Relaxed structures from a DFT study of atomic S adsorbed on hydroxylated monoclinic HfO2(-111), with 2.3 terminal OH and 2.3 bridging OH per nm²

They can include metastable forms and reference structures, such as a clean host or a free molecule. Learned potentials proposed many of the starting structures, and made any amorphous part.

A slab (H12Hf36O78S), relaxed in r2SCAN+rVV10 with the first 45 atoms held:
127
Lattice="11.8704 0 0 -4.9449 11.0328 0 0 0 28" pbc="T T F"
H 5.751 0.775 5.004
H 0.148 4.439 5
H 6.411 8.122 5.001
O 6.536 0.742 5.556
O 0.933 4.409 5.553
O 7.196 8.091 5.554
H 7.313 2.317 5.789
H 1.708 5.995 5.787
H -3.897 9.674 5.787
O 7.827 3.063 6.194
O 2.221 6.74 6.193
O -3.384 10.418 6.194
O 10.59 0.437 6.717
O 4.985 4.115 6.717
O -0.62 7.793 6.717
O 4.18 0.523 6.891
O -1.425 4.201 6.891
O 4.84 7.878 6.891
O 1.743 1.992 7.309
Hf 9.5 2.307 7.263
O 8.008 5.67 7.308
Hf 3.895 5.984 7.263
O 2.403 9.348 7.307
Hf -1.71 9.662 7.263
Hf 6.26 0.164 7.485
O 8.253 0.694 7.528
Hf 3.756 2.563 7.468
Hf 0.655 3.841 7.484
O 2.648 4.372 7.528
Hf -1.849 6.241 7.467
Hf 6.92 7.519 7.484
O -2.957 8.05 7.527
Hf 4.416 9.918 7.467
Hf 0.508 0.409 7.787
Hf 6.774 4.087 7.787
Hf 1.168 7.764 7.787
O 5.817 2.115 8.188
O 0.213 5.793 8.187
O 6.478 9.47 8.187
O -0.555 2.245 8.378
O 5.71 5.923 8.378
O 0.104 9.6 8.378
O 8.502 3.201 8.729
O 2.897 6.879 8.728
O -2.708 10.556 8.728
O 3.691 2.743 9.433
O -1.912 6.442 9.439
O 4.357 10.116 9.432
O 6.603 0.145 9.788
O 1.006 3.813 9.785
O 7.276 7.503 9.795
O 0.207 0.295 9.939
O 6.476 3.983 9.936
O 0.864 7.655 9.938
Hf 5.49 1.974 10.293
Hf -0.119 5.651 10.288
Hf 6.157 9.331 10.301
Hf -0.266 2.265 10.547
Hf 5.997 5.955 10.539
O -1.373 4.084 10.627
O 4.884 7.771 10.625
Hf 0.386 9.626 10.57
O 4.233 0.409 10.675
O 9.625 1.684 10.665
Hf 8.515 3.5 10.749
O 4.013 5.363 10.658
Hf 2.901 7.176 10.744
O -1.589 9.024 10.659
Hf -2.697 10.828 10.767
Hf 8.359 0.123 10.971
Hf 2.753 3.8 10.969
Hf -2.855 7.479 11.014
O 1.781 1.768 11.375
O 8.044 5.478 11.373
O 2.423 9.156 11.355
O 7.239 1.956 11.492
O 1.625 5.634 11.49
O -3.973 9.307 11.518
O 4.56 3.036 11.822
O -1.054 6.668 11.85
O 5.207 10.378 11.832
O -0.28 2.491 12.581
O 5.976 6.187 12.564
O 0.316 9.78 12.616
O 8.813 3.506 12.915
O 3.183 7.189 12.912
O 2.413 3.673 13.047
O -2.389 10.821 12.979
O -3.135 7.362 13.13
O 3.081 11.017 13.069
Hf 1.483 1.661 13.517
Hf 7.73 5.36 13.519
Hf 2.106 9.022 13.498
O 5.609 1.435 13.705
O -0.01 5.021 13.71
O 6.246 8.736 13.653
Hf 7.606 1.932 13.793
Hf 4.501 3.273 13.776
Hf 1.992 5.592 13.792
Hf -1.081 6.772 13.814
Hf 5.132 10.555 13.792
Hf -3.683 9.292 13.936
O 0.217 0.086 14.025
Hf -1.262 3.412 14.041
O 6.523 3.776 13.989
Hf 5 7.143 14.013
O 0.893 7.41 14.036
Hf -0.562 10.95 14.055
O 9.66 1.549 14.413
O 4.038 5.254 14.399
O 3.287 1.768 14.518
O -2.335 5.283 14.584
O 3.931 9.006 14.551
O -1.594 8.762 14.652
O 1.162 10.101 15.028
O 0.433 2.692 15.096
O 6.631 6.331 15.067
H 0.944 3.452 15.49
H 7.108 7.12 15.506
H 1.654 10.818 15.501
O 7.301 1.387 15.728
O 1.68 4.979 15.711
O 7.64 8.501 15.759
S -1.777 9.882 15.96
H 8.074 1.365 16.297
H 2.448 4.95 16.288
H -3.67 8.634 16.527
